Relaxed structures: Fm-3m LuN(100) on Ia-3 Sc2O3(100)

9 cells of LuN(100) on 1 of Sc2O3(100), with [01-1] along [001]; the film is strained by −1.6% and −1.6% in the plane and +0.7% along its normal. The learned potential PET-MAD placed the film on the substrate, for up to three pairs of terminations. DFT then relaxed up to 6 Å on each side of the interface, with the rest of the substrate held and the rest of the film rigid, and the same atoms of each slab alone.

The interface (90 Lu, 90 N, 96 O and 64 Sc atoms), relaxed in r2SCAN+rVV10:
340
Lattice="9.8413 0 0 0 9.8413 0 0 0 57.6" pbc="T T F"
O 8.388 6.138 7.08
Sc 9.37 7.322 8.243
Sc 4.569 7.184 8.27
Sc 7.641 4.934 8.458
Sc 2.415 0.118 8.598
O 1.343 8.156 8.792
O 3.66 1.528 9.085
O 8.879 3.501 9.148
O 6.145 6.564 9.062
O 3.496 5.941 9.181
O 8.446 8.693 9.242
O 6.584 0.968 9.277
O 3.908 8.7 9.295
O 6.215 3.91 9.539
O 1.175 1.056 9.697
O 8.749 6.106 9.737
Sc 5.095 0.454 10.291
Sc 7.415 2.397 10.252
Sc 5.031 5.153 10.483
Sc 2.434 7.289 10.472
Sc 7.355 7.495 10.544
Sc 9.763 9.535 10.531
Sc 2.573 2.319 10.58
Sc 9.694 4.529 10.641
O 3.891 3.724 11.424
O 1.097 6.072 11.394
O 5.934 8.697 11.423
O 8.801 1.177 11.456
O 1.532 8.728 11.702
O 3.427 1.044 11.791
O 1.197 3.401 11.752
O 8.313 3.835 11.838
O 6.449 6.015 11.775
O 3.746 6.428 11.846
O 6.106 1.559 11.852
O 8.649 8.365 11.936
Sc 7.33 0.061 12.587
Sc 2.495 4.914 12.573
Sc 4.619 2.433 12.937
Sc 9.478 2.442 12.94
Sc 0.35 7.385 12.937
Sc 5.262 7.389 12.918
Sc 7.369 4.925 13.296
Sc 2.473 9.826 13.274
O 1.17 1.522 13.99
O 6.091 3.399 13.99
O 8.671 6.442 13.99
O 3.75 8.32 13.99
O 8.32 1.066 14.094
O 3.399 3.855 14.094
O 1.522 5.987 14.094
O 6.442 8.775 14.094
O 3.855 1.17 14.445
O 8.775 3.75 14.445
O 5.987 6.091 14.445
O 1.066 8.671 14.445
Sc 0 0.351 15.384
Sc 2.46 2.46 15.384
Sc 7.381 2.46 15.384
Sc 4.921 4.57 15.384
Sc 0 5.272 15.384
Sc 2.46 7.381 15.384
Sc 7.381 7.381 15.384
Sc 4.921 9.49 15.384
O 5.987 1.17 16.323
O 1.066 3.75 16.323
O 3.855 6.091 16.323
O 8.775 8.671 16.323
O 1.522 1.066 16.674
O 6.442 3.855 16.674
O 8.32 5.987 16.674
O 3.399 8.775 16.674
O 8.671 1.522 16.779
O 3.75 3.399 16.779
O 1.17 6.442 16.779
O 6.091 8.32 16.779
Sc 7.381 0 17.494
Sc 2.46 4.921 17.494
Sc 0.351 2.46 17.845
Sc 5.272 2.46 17.845
Sc 4.57 7.381 17.845
Sc 9.49 7.381 17.845
Sc 2.46 0 18.196
Sc 7.381 4.921 18.196
O 3.75 1.522 18.911
O 8.671 3.399 18.911
O 6.091 6.442 18.911
O 1.17 8.32 18.911
O 6.442 1.066 19.015
O 1.522 3.855 19.015
O 3.399 5.987 19.015
O 8.32 8.775 19.015
O 1.066 1.17 19.366
O 5.987 3.75 19.366
O 8.775 6.091 19.366
O 3.855 8.671 19.366
Sc 4.921 0.351 20.305
Sc 2.46 2.46 20.305
Sc 7.381 2.46 20.305
Sc 0 4.57 20.305
Sc 4.921 5.272 20.305
Sc 2.46 7.381 20.305
Sc 7.381 7.381 20.305
Sc 0 9.49 20.305
O 8.775 1.17 21.244
O 3.855 3.75 21.244
O 1.066 6.091 21.244
O 5.987 8.671 21.244
O 3.399 1.066 21.595
O 8.32 3.855 21.595
O 6.442 5.987 21.595
O 1.522 8.775 21.595
O 6.091 1.522 21.699
O 1.17 3.399 21.699
O 3.75 6.442 21.699
O 8.671 8.32 21.699
Sc 7.387 0.009 22.399
Sc 2.436 4.944 22.449
Sc 4.534 2.461 22.736
Sc 5.23 7.414 22.718
Sc 9.538 2.468 22.78
Sc 0.364 7.398 22.798
Sc 2.413 0.06 23.109
Sc 7.441 4.973 23.092
O 6.113 3.452 23.641
O 3.698 8.392 23.754
O 8.356 1.042 23.95
O 1.166 1.566 23.94
O 3.379 3.821 23.903
O 1.525 6.075 23.935
O 6.399 8.811 23.913
O 8.681 6.463 23.994
O 6.011 6.144 24.16
O 3.805 1.191 24.285
O 8.848 3.734 24.308
O 1.01 8.76 24.287
Sc 7.355 2.504 24.983
Sc 4.928 4.661 25.026
Sc 7.253 7.485 25.127
Sc 4.748 9.44 25.227
Sc 9.833 0.329 25.337
Sc 2.493 2.457 25.318
Sc 2.451 7.546 25.258
Sc 0.043 5.45 25.416
O 3.854 6.15 25.858
O 5.88 1.149 26.044
O 1.347 4.008 26.065
O 8.591 8.719 26.075
O 6.484 3.979 26.168
O 3.408 8.782 26.537
O 3.909 3.513 26.576
O 5.979 8.183 26.562
O 1.223 1.386 26.728
O 1.257 6.7 26.72
O 8.278 1.655 26.784
O 8.836 4.814 27.02
Sc 2.703 5.218 27.044
Sc 7.153 9.737 27.038
Sc 9.713 3.008 27.111
Sc 5.596 2.731 27.246
Lu 4.64 7.945 28.359
Lu 1.319 7.741 28.796
Lu 1.504 1.177 29.044
Lu 7.957 4.759 29.004
N 3.003 6.113 29.019
N 6.397 9.608 29.047
N 6.271 2.961 29.241
N 9.656 2.956 29.202
N 6.299 6.265 29.304
N 3.092 9.459 29.326
N 9.594 9.497 29.308
Lu 8.046 1.366 29.397
N 3.048 2.93 29.421
Lu 7.978 7.857 29.391
Lu 4.628 1.216 29.513
Lu 1.361 4.558 29.537
Lu 4.677 4.638 29.467
N 9.604 6.273 29.467
N 7.964 1.328 31.625
Lu 6.306 6.263 31.632
N 7.941 7.892 31.632
Lu 3.018 9.411 31.612
Lu 9.677 9.492 31.616
N 1.396 1.293 31.692
N 4.703 1.281 31.664
Lu 3.016 2.896 31.702
Lu 9.597 2.936 31.703
Lu 6.361 2.986 31.687
N 1.403 4.578 31.678
N 4.679 4.606 31.652
N 7.963 4.57 31.707
Lu 9.595 6.245 31.685
Lu 3.056 6.309 31.679
Lu 6.297 9.463 31.714
N 1.421 7.841 31.75
N 4.687 7.864 31.813
Lu 1.403 1.305 34.048
Lu 4.683 1.305 34.048
Lu 7.964 1.305 34.048
N 3.043 2.945 34.048
N 6.324 2.945 34.048
N 9.604 2.945 34.048
Lu 1.403 4.585 34.048
Lu 4.683 4.585 34.048
Lu 7.964 4.585 34.048
N 3.043 6.225 34.048
N 6.324 6.225 34.048
N 9.604 6.225 34.048
Lu 1.403 7.865 34.048
Lu 4.683 7.865 34.048
Lu 7.964 7.865 34.048
N 3.043 9.506 34.048
N 6.324 9.506 34.048
N 9.604 9.506 34.048
N 1.403 1.305 36.423
N 4.683 1.305 36.423
N 7.964 1.305 36.423
Lu 3.043 2.945 36.423
Lu 6.324 2.945 36.423
Lu 9.604 2.945 36.423
N 1.403 4.585 36.423
N 4.683 4.585 36.423
N 7.964 4.585 36.423
Lu 3.043 6.225 36.423
Lu 6.324 6.225 36.423
Lu 9.604 6.225 36.423
N 1.403 7.865 36.423
N 4.683 7.865 36.423
N 7.964 7.865 36.423
Lu 3.043 9.506 36.423
Lu 6.324 9.506 36.423
Lu 9.604 9.506 36.423
Lu 1.403 1.305 38.798
Lu 4.683 1.305 38.798
Lu 7.964 1.305 38.798
N 3.043 2.945 38.798
N 6.324 2.945 38.798
N 9.604 2.945 38.798
Lu 1.403 4.585 38.798
Lu 4.683 4.585 38.798
Lu 7.964 4.585 38.798
N 3.043 6.225 38.798
N 6.324 6.225 38.798
N 9.604 6.225 38.798
Lu 1.403 7.865 38.798
Lu 4.683 7.865 38.798
Lu 7.964 7.865 38.798
N 3.043 9.506 38.798
N 6.324 9.506 38.798
N 9.604 9.506 38.798
N 1.403 1.305 41.174
N 4.683 1.305 41.174
N 7.964 1.305 41.174
Lu 3.043 2.945 41.174
Lu 6.324 2.945 41.174
Lu 9.604 2.945 41.174
N 1.403 4.585 41.174
N 4.683 4.585 41.174
N 7.964 4.585 41.174
Lu 3.043 6.225 41.174
Lu 6.324 6.225 41.174
Lu 9.604 6.225 41.174
N 1.403 7.865 41.174
N 4.683 7.865 41.174
N 7.964 7.865 41.174
Lu 3.043 9.506 41.174
Lu 6.324 9.506 41.174
Lu 9.604 9.506 41.174
Lu 1.403 1.305 43.549
Lu 4.683 1.305 43.549
Lu 7.964 1.305 43.549
N 3.043 2.945 43.549
N 6.324 2.945 43.549
N 9.604 2.945 43.549
Lu 1.403 4.585 43.549
Lu 4.683 4.585 43.549
Lu 7.964 4.585 43.549
N 3.043 6.225 43.549
N 6.324 6.225 43.549
N 9.604 6.225 43.549
Lu 1.403 7.865 43.549
Lu 4.683 7.865 43.549
Lu 7.964 7.865 43.549
N 3.043 9.506 43.549
N 6.324 9.506 43.549
N 9.604 9.506 43.549
N 1.403 1.305 45.924
N 4.683 1.305 45.924
N 7.964 1.305 45.924
Lu 3.043 2.945 45.924
Lu 6.324 2.945 45.924
Lu 9.604 2.945 45.924
N 1.403 4.585 45.924
N 4.683 4.585 45.924
N 7.964 4.585 45.924
Lu 3.043 6.225 45.924
Lu 6.324 6.225 45.924
Lu 9.604 6.225 45.924
N 1.403 7.865 45.924
N 4.683 7.865 45.924
N 7.964 7.865 45.924
Lu 3.043 9.506 45.924
Lu 6.324 9.506 45.924
Lu 9.604 9.506 45.924
Lu 1.404 1.303 48.277
Lu 4.684 1.303 48.277
Lu 7.965 1.303 48.277
N 3.043 2.947 48.294
N 6.324 2.947 48.294
N 9.604 2.947 48.294
Lu 1.404 4.584 48.277
Lu 4.684 4.584 48.277
Lu 7.965 4.584 48.277
N 3.043 6.227 48.294
N 6.324 6.227 48.294
N 9.604 6.227 48.294
Lu 1.404 7.864 48.277
Lu 4.684 7.864 48.277
Lu 7.965 7.864 48.277
N 3.043 9.508 48.294
N 6.324 9.508 48.294
N 9.604 9.508 48.294
N 1.405 1.306 50.589
N 4.685 1.306 50.589
N 7.965 1.306 50.589
Lu 3.044 2.945 50.596
Lu 6.325 2.945 50.596
Lu 9.605 2.945 50.596
N 1.405 4.586 50.589
N 4.685 4.586 50.589
N 7.965 4.586 50.589
Lu 3.044 6.226 50.596
Lu 6.325 6.226 50.596
Lu 9.605 6.226 50.596
N 1.405 7.866 50.589
N 4.685 7.866 50.589
N 7.965 7.866 50.589
Lu 3.044 9.506 50.596
Lu 6.325 9.506 50.596
Lu 9.605 9.506 50.596

The strained slab of Fm-3m LuN(100) alone (90 Lu and 90 N atoms), relaxed in r2SCAN+rVV10:
180
Lattice="9.8413 0 0 0 9.8413 0 0 0 34.56" pbc="T T F"
Lu 1.377 1.328 6.656
Lu 4.657 1.328 6.656
Lu 7.938 1.328 6.656
N 3.017 2.969 6.686
N 6.298 2.969 6.686
N 9.578 2.969 6.686
Lu 1.377 4.609 6.656
Lu 4.657 4.609 6.656
Lu 7.938 4.609 6.656
N 3.017 6.249 6.686
N 6.298 6.249 6.686
N 9.578 6.249 6.686
Lu 1.377 7.889 6.656
Lu 4.657 7.889 6.656
Lu 7.938 7.889 6.656
N 3.017 9.53 6.686
N 6.298 9.53 6.686
N 9.578 9.53 6.686
N 1.377 1.329 8.96
N 4.657 1.329 8.96
N 7.938 1.329 8.96
Lu 3.017 2.968 8.974
Lu 6.298 2.968 8.974
Lu 9.578 2.968 8.974
N 1.377 4.609 8.96
N 4.657 4.609 8.96
N 7.938 4.609 8.96
Lu 3.017 6.249 8.974
Lu 6.298 6.249 8.974
Lu 9.578 6.249 8.974
N 1.377 7.889 8.96
N 4.657 7.889 8.96
N 7.938 7.889 8.96
Lu 3.017 9.529 8.974
Lu 6.298 9.529 8.974
Lu 9.578 9.529 8.974
Lu 1.377 1.328 11.342
Lu 4.657 1.328 11.342
Lu 7.938 1.328 11.342
N 3.017 2.968 11.342
N 6.298 2.968 11.342
N 9.578 2.968 11.342
Lu 1.377 4.609 11.342
Lu 4.657 4.609 11.342
Lu 7.938 4.609 11.342
N 3.017 6.249 11.342
N 6.298 6.249 11.342
N 9.578 6.249 11.342
Lu 1.377 7.889 11.342
Lu 4.657 7.889 11.342
Lu 7.938 7.889 11.342
N 3.017 9.529 11.342
N 6.298 9.529 11.342
N 9.578 9.529 11.342
N 1.377 1.328 13.718
N 4.657 1.328 13.718
N 7.938 1.328 13.718
Lu 3.017 2.968 13.718
Lu 6.298 2.968 13.718
Lu 9.578 2.968 13.718
N 1.377 4.609 13.718
N 4.657 4.609 13.718
N 7.938 4.609 13.718
Lu 3.017 6.249 13.718
Lu 6.298 6.249 13.718
Lu 9.578 6.249 13.718
N 1.377 7.889 13.718
N 4.657 7.889 13.718
N 7.938 7.889 13.718
Lu 3.017 9.529 13.718
Lu 6.298 9.529 13.718
Lu 9.578 9.529 13.718
Lu 1.377 1.328 16.093
Lu 4.657 1.328 16.093
Lu 7.938 1.328 16.093
N 3.017 2.968 16.093
N 6.298 2.968 16.093
N 9.578 2.968 16.093
Lu 1.377 4.609 16.093
Lu 4.657 4.609 16.093
Lu 7.938 4.609 16.093
N 3.017 6.249 16.093
N 6.298 6.249 16.093
N 9.578 6.249 16.093
Lu 1.377 7.889 16.093
Lu 4.657 7.889 16.093
Lu 7.938 7.889 16.093
N 3.017 9.529 16.093
N 6.298 9.529 16.093
N 9.578 9.529 16.093
N 1.377 1.328 18.468
N 4.657 1.328 18.468
N 7.938 1.328 18.468
Lu 3.017 2.968 18.468
Lu 6.298 2.968 18.468
Lu 9.578 2.968 18.468
N 1.377 4.609 18.468
N 4.657 4.609 18.468
N 7.938 4.609 18.468
Lu 3.017 6.249 18.468
Lu 6.298 6.249 18.468
Lu 9.578 6.249 18.468
N 1.377 7.889 18.468
N 4.657 7.889 18.468
N 7.938 7.889 18.468
Lu 3.017 9.529 18.468
Lu 6.298 9.529 18.468
Lu 9.578 9.529 18.468
Lu 1.377 1.328 20.844
Lu 4.657 1.328 20.844
Lu 7.938 1.328 20.844
N 3.017 2.968 20.844
N 6.298 2.968 20.844
N 9.578 2.968 20.844
Lu 1.377 4.609 20.844
Lu 4.657 4.609 20.844
Lu 7.938 4.609 20.844
N 3.017 6.249 20.844
N 6.298 6.249 20.844
N 9.578 6.249 20.844
Lu 1.377 7.889 20.844
Lu 4.657 7.889 20.844
Lu 7.938 7.889 20.844
N 3.017 9.529 20.844
N 6.298 9.529 20.844
N 9.578 9.529 20.844
N 1.377 1.328 23.219
N 4.657 1.328 23.219
N 7.938 1.328 23.219
Lu 3.017 2.968 23.219
Lu 6.298 2.968 23.219
Lu 9.578 2.968 23.219
N 1.377 4.609 23.219
N 4.657 4.609 23.219
N 7.938 4.609 23.219
Lu 3.017 6.249 23.219
Lu 6.298 6.249 23.219
Lu 9.578 6.249 23.219
N 1.377 7.889 23.219
N 4.657 7.889 23.219
N 7.938 7.889 23.219
Lu 3.017 9.529 23.219
Lu 6.298 9.529 23.219
Lu 9.578 9.529 23.219
Lu 1.378 1.327 25.572
Lu 4.658 1.327 25.572
Lu 7.939 1.327 25.572
N 3.018 2.97 25.589
N 6.298 2.97 25.589
N 9.578 2.97 25.589
Lu 1.378 4.607 25.572
Lu 4.658 4.607 25.572
Lu 7.939 4.607 25.572
N 3.018 6.251 25.589
N 6.298 6.251 25.589
N 9.578 6.251 25.589
Lu 1.378 7.888 25.572
Lu 4.658 7.888 25.572
Lu 7.939 7.888 25.572
N 3.018 9.531 25.589
N 6.298 9.531 25.589
N 9.578 9.531 25.589
N 1.379 1.329 27.884
N 4.659 1.329 27.884
N 7.94 1.329 27.884
Lu 3.018 2.969 27.89
Lu 6.299 2.969 27.89
Lu 9.579 2.969 27.89
N 1.379 4.61 27.884
N 4.659 4.61 27.884
N 7.94 4.61 27.884
Lu 3.018 6.249 27.89
Lu 6.299 6.249 27.89
Lu 9.579 6.249 27.89
N 1.379 7.89 27.884
N 4.659 7.89 27.884
N 7.94 7.89 27.884
Lu 3.018 9.53 27.89
Lu 6.299 9.53 27.89
Lu 9.579 9.53 27.89

The interface (90 Lu, 90 N, 96 O and 64 Sc atoms), relaxed in r2SCAN+rVV10:
340
Lattice="9.8413 0 0 0 9.8413 0 0 0 60.48" pbc="T T F"
O 6.272 3.726 7.824
O 8.486 6.121 7.823
Sc 7.379 4.925 8.94
Sc 5.436 2.523 8.982
Sc 9.33 7.316 8.986
Sc 2.461 0.001 9.392
O 3.631 1.706 9.671
O 1.294 8.139 9.669
O 6.395 1.089 9.972
O 8.736 3.509 9.978
O 6.023 6.335 9.977
O 8.369 8.752 9.973
O 1.22 0.989 10.478
O 6.046 3.674 10.495
O 8.712 6.167 10.494
O 3.703 8.853 10.479
Sc 7.507 2.391 11.145
Sc 7.256 7.45 11.146
Sc 5.036 0.363 11.25
Sc 2.496 2.328 11.344
Sc 2.428 7.515 11.346
Sc 9.727 9.479 11.252
Sc 9.573 4.614 11.365
Sc 5.191 5.227 11.366
O 8.817 1.152 12.229
O 3.816 3.744 12.171
O 1.106 6.099 12.17
O 5.946 8.691 12.23
O 1.144 3.413 12.48
O 3.778 6.429 12.48
O 3.425 1.072 12.551
O 8.262 3.804 12.632
O 6.502 6.04 12.631
O 1.496 8.77 12.552
O 6.117 1.499 12.68
O 8.647 8.345 12.679
Sc 2.46 4.919 13.297
Sc 7.38 0 13.383
Sc 9.483 2.446 13.714
Sc 4.604 2.463 13.708
Sc 0.318 7.379 13.708
Sc 5.28 7.397 13.713
Sc 2.46 0 14.083
Sc 7.38 4.921 14.115
O 1.17 1.522 14.773
O 6.091 3.399 14.773
O 8.671 6.442 14.773
O 3.75 8.32 14.773
O 8.32 1.066 14.878
O 3.399 3.855 14.878
O 1.522 5.987 14.878
O 6.442 8.775 14.878
O 3.855 1.17 15.229
O 8.775 3.75 15.229
O 5.987 6.091 15.229
O 1.066 8.671 15.229
Sc 0 0.351 16.168
Sc 2.46 2.46 16.168
Sc 7.381 2.46 16.168
Sc 4.921 4.57 16.168
Sc 0 5.272 16.168
Sc 2.46 7.381 16.168
Sc 7.381 7.381 16.168
Sc 4.921 9.49 16.168
O 5.987 1.17 17.107
O 1.066 3.75 17.107
O 3.855 6.091 17.107
O 8.775 8.671 17.107
O 1.522 1.066 17.458
O 6.442 3.855 17.458
O 8.32 5.987 17.458
O 3.399 8.775 17.458
O 8.671 1.522 17.562
O 3.75 3.399 17.562
O 1.17 6.442 17.562
O 6.091 8.32 17.562
Sc 7.381 0 18.277
Sc 2.46 4.921 18.277
Sc 0.351 2.46 18.628
Sc 5.272 2.46 18.628
Sc 4.57 7.381 18.628
Sc 9.49 7.381 18.628
Sc 2.46 0 18.979
Sc 7.381 4.921 18.979
O 3.75 1.522 19.694
O 8.671 3.399 19.694
O 6.091 6.442 19.694
O 1.17 8.32 19.694
O 6.442 1.066 19.798
O 1.522 3.855 19.798
O 3.399 5.987 19.798
O 8.32 8.775 19.798
O 1.066 1.17 20.15
O 5.987 3.75 20.15
O 8.775 6.091 20.15
O 3.855 8.671 20.15
Sc 4.921 0.351 21.088
Sc 2.46 2.46 21.088
Sc 7.381 2.46 21.088
Sc 0 4.57 21.088
Sc 4.921 5.272 21.088
Sc 2.46 7.381 21.088
Sc 7.381 7.381 21.088
Sc 0 9.49 21.088
O 8.775 1.17 22.027
O 3.855 3.75 22.027
O 1.066 6.091 22.027
O 5.987 8.671 22.027
O 3.399 1.066 22.378
O 8.32 3.855 22.378
O 6.442 5.987 22.378
O 1.522 8.775 22.378
O 6.091 1.522 22.483
O 1.17 3.399 22.483
O 3.75 6.442 22.483
O 8.671 8.32 22.483
Sc 2.46 4.92 23.127
Sc 7.381 0.001 23.178
Sc 4.567 2.442 23.555
Sc 9.52 2.45 23.556
Sc 0.348 7.395 23.552
Sc 5.24 7.392 23.552
Sc 2.457 0.002 23.896
Sc 7.381 4.921 23.956
O 1.186 1.504 24.608
O 3.333 3.817 24.617
O 1.582 6.019 24.616
O 3.728 8.338 24.598
O 8.335 1.056 24.715
O 6.421 8.789 24.712
O 6.074 3.413 24.779
O 8.686 6.424 24.777
O 3.902 1.153 25.037
O 1.009 8.688 25.034
O 8.73 3.72 25.07
O 6.027 6.121 25.069
Sc 4.684 4.657 25.838
Sc 0.237 5.171 25.85
Sc 7.439 2.303 25.962
Sc 7.326 7.54 25.953
Sc 4.844 9.494 26.044
Sc 0.072 0.351 26.059
Sc 2.567 2.396 26.104
Sc 2.331 7.44 26.08
O 1.095 3.637 26.82
O 3.824 6.2 26.814
O 6.165 1.01 26.868
O 8.588 8.832 26.865
O 3.887 3.515 27.193
O 1.04 6.325 27.196
O 1.539 1.01 27.294
O 3.373 8.811 27.273
O 8.68 1.635 27.547
O 6.076 8.199 27.531
Sc 7.375 0.003 28.01
Sc 2.459 4.907 27.991
Sc 4.251 7.544 28.41
Sc 0.671 2.221 28.515
O 1.973 3.447 29.231
O 2.981 6.354 29.251
N 0.692 1.589 31.081
Lu 2.405 3.26 31.241
Lu 2.372 6.504 31.229
N 4.069 8.184 31.247
N 7.301 1.579 31.335
N 7.307 8.178 31.329
Lu 2.386 9.799 31.292
N 4.024 1.584 31.417
Lu 5.64 3.238 31.354
Lu 8.925 3.275 31.396
N 7.301 4.878 31.387
Lu 5.667 6.481 31.406
Lu 8.961 6.519 31.352
N 0.742 8.173 31.412
Lu 5.655 9.811 31.389
Lu 8.951 9.787 31.386
N 4.081 4.841 31.488
N 0.685 4.911 31.468
N 2.374 9.806 33.621
Lu 0.757 1.61 33.698
Lu 4.003 1.611 33.668
Lu 7.293 1.6 33.687
N 2.357 3.22 33.726
N 5.678 3.227 33.682
N 8.942 3.219 33.65
Lu 0.766 4.887 33.676
Lu 3.996 4.873 33.684
Lu 7.301 4.878 33.693
N 2.399 6.533 33.727
N 5.668 6.534 33.658
N 8.927 6.53 33.678
Lu 0.761 8.145 33.665
Lu 4.004 8.149 33.67
Lu 7.308 8.156 33.688
N 5.663 9.791 33.665
N 8.948 9.813 33.655
N 0.741 1.598 36.047
N 4.021 1.598 36.047
N 7.301 1.598 36.047
Lu 2.381 3.238 36.047
Lu 5.661 3.238 36.047
Lu 8.942 3.238 36.047
N 0.741 4.879 36.047
N 4.021 4.879 36.047
N 7.301 4.879 36.047
Lu 2.381 6.519 36.047
Lu 5.661 6.519 36.047
Lu 8.942 6.519 36.047
N 0.741 8.159 36.047
N 4.021 8.159 36.047
N 7.301 8.159 36.047
Lu 2.381 9.799 36.047
Lu 5.661 9.799 36.047
Lu 8.942 9.799 36.047
Lu 0.741 1.598 38.422
Lu 4.021 1.598 38.422
Lu 7.301 1.598 38.422
N 2.381 3.238 38.422
N 5.661 3.238 38.422
N 8.942 3.238 38.422
Lu 0.741 4.879 38.422
Lu 4.021 4.879 38.422
Lu 7.301 4.879 38.422
N 2.381 6.519 38.422
N 5.661 6.519 38.422
N 8.942 6.519 38.422
Lu 0.741 8.159 38.422
Lu 4.021 8.159 38.422
Lu 7.301 8.159 38.422
N 2.381 9.799 38.422
N 5.661 9.799 38.422
N 8.942 9.799 38.422
N 0.741 1.598 40.798
N 4.021 1.598 40.798
N 7.301 1.598 40.798
Lu 2.381 3.238 40.798
Lu 5.661 3.238 40.798
Lu 8.942 3.238 40.798
N 0.741 4.879 40.798
N 4.021 4.879 40.798
N 7.301 4.879 40.798
Lu 2.381 6.519 40.798
Lu 5.661 6.519 40.798
Lu 8.942 6.519 40.798
N 0.741 8.159 40.798
N 4.021 8.159 40.798
N 7.301 8.159 40.798
Lu 2.381 9.799 40.798
Lu 5.661 9.799 40.798
Lu 8.942 9.799 40.798
Lu 0.741 1.598 43.173
Lu 4.021 1.598 43.173
Lu 7.301 1.598 43.173
N 2.381 3.238 43.173
N 5.661 3.238 43.173
N 8.942 3.238 43.173
Lu 0.741 4.879 43.173
Lu 4.021 4.879 43.173
Lu 7.301 4.879 43.173
N 2.381 6.519 43.173
N 5.661 6.519 43.173
N 8.942 6.519 43.173
Lu 0.741 8.159 43.173
Lu 4.021 8.159 43.173
Lu 7.301 8.159 43.173
N 2.381 9.799 43.173
N 5.661 9.799 43.173
N 8.942 9.799 43.173
N 0.741 1.598 45.548
N 4.021 1.598 45.548
N 7.301 1.598 45.548
Lu 2.381 3.238 45.548
Lu 5.661 3.238 45.548
Lu 8.942 3.238 45.548
N 0.741 4.879 45.548
N 4.021 4.879 45.548
N 7.301 4.879 45.548
Lu 2.381 6.519 45.548
Lu 5.661 6.519 45.548
Lu 8.942 6.519 45.548
N 0.741 8.159 45.548
N 4.021 8.159 45.548
N 7.301 8.159 45.548
Lu 2.381 9.799 45.548
Lu 5.661 9.799 45.548
Lu 8.942 9.799 45.548
Lu 0.741 1.598 47.924
Lu 4.021 1.598 47.924
Lu 7.301 1.598 47.924
N 2.381 3.238 47.924
N 5.661 3.238 47.924
N 8.942 3.238 47.924
Lu 0.741 4.879 47.924
Lu 4.021 4.879 47.924
Lu 7.301 4.879 47.924
N 2.381 6.519 47.924
N 5.661 6.519 47.924
N 8.942 6.519 47.924
Lu 0.741 8.159 47.924
Lu 4.021 8.159 47.924
Lu 7.301 8.159 47.924
N 2.381 9.799 47.924
N 5.661 9.799 47.924
N 8.942 9.799 47.924
N 0.741 1.6 50.294
N 4.021 1.6 50.294
N 7.302 1.6 50.294
Lu 2.382 3.237 50.277
Lu 5.662 3.237 50.277
Lu 8.943 3.237 50.277
N 0.741 4.881 50.294
N 4.021 4.881 50.294
N 7.302 4.881 50.294
Lu 2.382 6.518 50.277
Lu 5.662 6.518 50.277
Lu 8.943 6.518 50.277
N 0.741 8.161 50.294
N 4.021 8.161 50.294
N 7.302 8.161 50.294
Lu 2.382 9.798 50.277
Lu 5.662 9.798 50.277
Lu 8.943 9.798 50.277
Lu 0.742 1.598 52.595
Lu 4.022 1.598 52.595
Lu 7.303 1.598 52.595
N 2.382 3.239 52.588
N 5.663 3.239 52.588
N 8.943 3.239 52.588
Lu 0.742 4.879 52.595
Lu 4.022 4.879 52.595
Lu 7.303 4.879 52.595
N 2.382 6.52 52.588
N 5.663 6.52 52.588
N 8.943 6.52 52.588
Lu 0.742 8.159 52.595
Lu 4.022 8.159 52.595
Lu 7.303 8.159 52.595
N 2.382 9.8 52.588
N 5.663 9.8 52.588
N 8.943 9.8 52.588
